Relaxed crystal structures

BaPtIn (Pnma), relaxed in r2SCAN+rVV10:
{"group": "Pnma", "cell": {"a": 7.833, "b": 4.662, "c": 8.582}, "sites": [["Ba", "4c", 0.0331, 0.25, 0.6734], ["Pt", "4c", 0.2857, 0.25, 0.3763], ["In", "4c", 0.1392, 0.25, 0.0641]]}

CsPt2In3 (P-3m1), relaxed in r2SCAN+rVV10:
{"group": "P-3m1", "cell": {"a": 4.511, "c": 9.257}, "sites": [["Cs", "1b", 0, 0, 0.5], ["In", "1a", 0, 0, 0], ["Pt", "2d", "1/3", "2/3", 0.1131], ["In", "2d", "1/3", "2/3", 0.7989]]}

RbIr4In6 (P-6m2), relaxed in r2SCAN+rVV10:
{"group": "P-6m2", "cell": {"a": 7.818, "c": 4.308}, "sites": [["Rb", "1a", 0, 0, 0], ["In", "3j", 0.5309, 0.4691, 0], ["In", "3k", 0.1908, 0.8092, 0.5], ["Ir", "1c", "1/3", "2/3", 0], ["Ir", "3k", 0.7847, 0.2153, 0.5]]}

CsPt2In3 (P4/nmm), relaxed in r2SCAN+rVV10:
{"group": "P4/nmm", "origin": 1, "cell": {"a": 4.653, "c": 14.378}, "sites": [["In", "2a", 0, 0, 0], ["In", "4f", 0, 0, 0.2137], ["Pt", "2c", 0, 0.5, 0.1073], ["Pt", "2c", 0, 0.5, 0.6942], ["Cs", "2c", 0, 0.5, 0.4242]]}

RbPt2In3 (P4/nmm), relaxed in r2SCAN+rVV10:
{"group": "P4/nmm", "origin": 1, "cell": {"a": 4.644, "c": 13.916}, "sites": [["In", "2a", 0, 0, 0], ["In", "4f", 0, 0, 0.2214], ["Pt", "2c", 0, 0.5, 0.1109], ["Pt", "2c", 0, 0.5, 0.6835], ["Rb", "2c", 0, 0.5, 0.4279]]}

CsRh2In2 (P4/nmm), relaxed in r2SCAN+rVV10:
{"group": "P4/nmm", "origin": 1, "cell": {"a": 4.431, "c": 12.719}, "sites": [["In", "4f", 0, 0, 0.1328], ["Rh", "2c", 0, 0.5, 0.9994], ["Rh", "2c", 0, 0.5, 0.7532], ["Cs", "2c", 0, 0.5, 0.3869]]}

CsPt3CdIn4 (P-4m2), relaxed in r2SCAN+rVV10:
{"group": "P-4m2", "cell": {"a": 4.552, "c": 21.108}, "sites": [["In", "1a", 0, 0, 0], ["In", "1b", 0.5, 0.5, 0], ["In", "2e", 0, 0, 0.1488], ["In", "2f", 0.5, 0.5, 0.1489], ["In", "2e", 0, 0, 0.2981], ["Cd", "2f", 0.5, 0.5, 0.2962], ["Pt", "2g", 0, 0.5, 0.0743], ["Pt", "2g", 0, 0.5, 0.7774], ["Pt", "2g", 0, 0.5, 0.3673], ["Cs", "2g", 0, 0.5, 0.5566]]}

CsPt4Cd2In5 (P4/nmm), relaxed in r2SCAN+rVV10:
{"group": "P4/nmm", "origin": 1, "cell": {"a": 4.508, "c": 27.69}, "sites": [["In", "2a", 0, 0, 0], ["In", "4f", 0, 0, 0.1153], ["In", "4f", 0, 0, 0.2307], ["Cd", "4f", 0, 0, 0.3447], ["Pt", "2c", 0, 0.5, 0.0578], ["Pt", "2c", 0, 0.5, 0.8273], ["Pt", "2c", 0, 0.5, 0.2859], ["Pt", "2c", 0, 0.5, 0.5982], ["Cs", "2c", 0, 0.5, 0.4559]]}

CsLi2Pt6In9 (P4/nmm), relaxed in r2SCAN:
{"group": "P4/nmm", "origin": 1, "cell": {"a": 4.532, "c": 39.635}, "sites": [["In", "2a", 0, 0, 0], ["In", "4f", 0, 0, 0.0806], ["In", "4f", 0, 0, 0.1614], ["In", "4f", 0, 0, 0.2422], ["In", "4f", 0, 0, 0.323], ["Li", "4f", 0, 0, 0.3982], ["Pt", "2c", 0, 0.5, 0.0403], ["Pt", "2c", 0, 0.5, 0.8791], ["Pt", "2c", 0, 0.5, 0.202], ["Pt", "2c", 0, 0.5, 0.7173], ["Pt", "2c", 0, 0.5, 0.359], ["Pt", "2c", 0, 0.5, 0.567], ["Cs", "2c", 0, 0.5, 0.4675]]}

CsLiPt8Cd2In13 (P4/nmm), relaxed in r2SCAN:
{"group": "P4/nmm", "origin": 1, "cell": {"a": 4.542, "c": 53.833}, "sites": [["In", "2a", 0, 0, 0], ["In", "4f", 0, 0, 0.0593], ["In", "4f", 0, 0, 0.1182], ["In", "4f", 0, 0, 0.1817], ["In", "4f", 0, 0, 0.2405], ["In", "4f", 0, 0, 0.2996], ["In", "4f", 0, 0, 0.3589], ["Cd", "4f", 0, 0, 0.4176], ["Pt", "2c", 0, 0.5, 0.0296], ["Pt", "2c", 0, 0.5, 0.9106], ["Pt", "2c", 0, 0.5, 0.1499], ["Pt", "2c", 0, 0.5, 0.7896], ["Pt", "2c", 0, 0.5, 0.2701], ["Pt", "2c", 0, 0.5, 0.6708], ["Pt", "2c", 0, 0.5, 0.3872], ["Pt", "2c", 0, 0.5, 0.5532], ["Li", "2c", 0, 0.5, 0.8501], ["Cs", "2c", 0, 0.5, 0.4754]]}

CsLiPt8Cd2In13 (P4/nmm), relaxed in r2SCAN+rVV10:
{"group": "P4/nmm", "origin": 1, "cell": {"a": 4.519, "c": 53.35}, "sites": [["In", "2a", 0, 0, 0], ["In", "4f", 0, 0, 0.0596], ["In", "4f", 0, 0, 0.1188], ["In", "4f", 0, 0, 0.1826], ["In", "4f", 0, 0, 0.2417], ["In", "4f", 0, 0, 0.3011], ["In", "4f", 0, 0, 0.3607], ["Cd", "4f", 0, 0, 0.4196], ["Pt", "2c", 0, 0.5, 0.0297], ["Pt", "2c", 0, 0.5, 0.9102], ["Pt", "2c", 0, 0.5, 0.1507], ["Pt", "2c", 0, 0.5, 0.7885], ["Pt", "2c", 0, 0.5, 0.2715], ["Pt", "2c", 0, 0.5, 0.6691], ["Pt", "2c", 0, 0.5, 0.3893], ["Pt", "2c", 0, 0.5, 0.5508], ["Li", "2c", 0, 0.5, 0.8493], ["Cs", "2c", 0, 0.5, 0.4771]]}

CsLiPt8Cd2In13 (P-4m2), relaxed in r2SCAN+rVV10:
{"group": "P-4m2", "cell": {"a": 4.527, "c": 53.301}, "sites": [["In", "1a", 0, 0, 0], ["In", "1b", 0.5, 0.5, 0], ["In", "2e", 0, 0, 0.0593], ["In", "2f", 0.5, 0.5, 0.0599], ["In", "2e", 0, 0, 0.1182], ["Cd", "2f", 0.5, 0.5, 0.1187], ["In", "2e", 0, 0, 0.1819], ["In", "2f", 0.5, 0.5, 0.1816], ["In", "2e", 0, 0, 0.241], ["In", "2f", 0.5, 0.5, 0.241], ["In", "2e", 0, 0, 0.3003], ["In", "2f", 0.5, 0.5, 0.3003], ["In", "2e", 0, 0, 0.3599], ["In", "2f", 0.5, 0.5, 0.3599], ["In", "2e", 0, 0, 0.4194], ["Cd", "2f", 0.5, 0.5, 0.4185], ["Pt", "2g", 0, 0.5, 0.0297], ["Pt", "2g", 0, 0.5, 0.911], ["Pt", "2g", 0, 0.5, 0.151], ["Pt", "2g", 0, 0.5, 0.7893], ["Pt", "2g", 0, 0.5, 0.2706], ["Pt", "2g", 0, 0.5, 0.6699], ["Pt", "2g", 0, 0.5, 0.3892], ["Pt", "2g", 0, 0.5, 0.553], ["Li", "2g", 0, 0.5, 0.8507], ["Cs", "2g", 0, 0.5, 0.4773]]}
